Relaxed point defects in ZrHf2Ni2 (C2/m)

Each is one defect in a periodic cell, named by the atoms that it adds and removes. Nearby atoms may have rearranged, and its site needn't be the most stable one. Unless it was free, the lattice is the bulk crystal's, which may come from another functional.

One interstitial N atom (Hf20NNi20Zr10), relaxed in r2SCAN with the lattice free:
51
Lattice="-2.857 0 8.525 6.3708 8.1333 -0.026 0 16.2667 0" pbc="T T T"
Zr 1.722 3.248 0.03
Zr 1.704 6.501 0.007
Zr 1.704 9.761 0.007
Zr 1.722 13.014 0.029
Zr 1.689 16.265 0.004
Ni -0.018 1.673 1.268
Ni -0.021 4.855 1.275
Ni -0.026 8.131 1.271
Ni -0.021 11.407 1.275
Ni -0.018 14.59 1.268
Ni 2.433 4.893 2.009
Ni 2.419 8.131 1.979
Ni 2.433 11.37 2.009
Ni 2.438 14.675 2.028
Ni 2.438 17.854 2.028
Hf 4.245 9.733 2.844
Hf 4.218 13.006 2.828
Hf 4.245 16.265 2.849
Hf 4.218 19.523 2.828
Hf 4.245 22.796 2.844
Hf 0.771 3.254 3.274
Hf 0.745 6.506 3.271
Hf 0.745 9.756 3.271
Hf 0.771 13.008 3.274
Hf 0.645 16.265 3.283
N 4.941 8.131 4.233
Hf 2.868 8.131 5.209
Hf 2.741 11.387 5.218
Hf 2.768 14.639 5.222
Hf 2.768 17.89 5.222
Hf 2.741 21.142 5.218
Hf -0.733 1.6 5.648
Hf -0.733 8.131 5.643
Hf -0.732 14.663 5.648
Hf -0.706 4.873 5.664
Hf -0.706 11.389 5.664
Ni 1.074 6.541 6.464
Ni 1.074 9.721 6.464
Ni 1.079 13.026 6.483
Ni 1.093 16.265 6.513
Ni 1.079 19.503 6.483
Ni 3.53 9.806 7.224
Ni 3.533 12.989 7.217
Ni 3.538 16.265 7.221
Ni 3.533 19.54 7.217
Ni 3.53 22.723 7.224
Zr 1.823 8.131 8.488
Zr 1.79 11.381 8.463
Zr 1.808 14.635 8.485
Zr 1.808 17.895 8.485
Zr 1.79 21.148 8.463
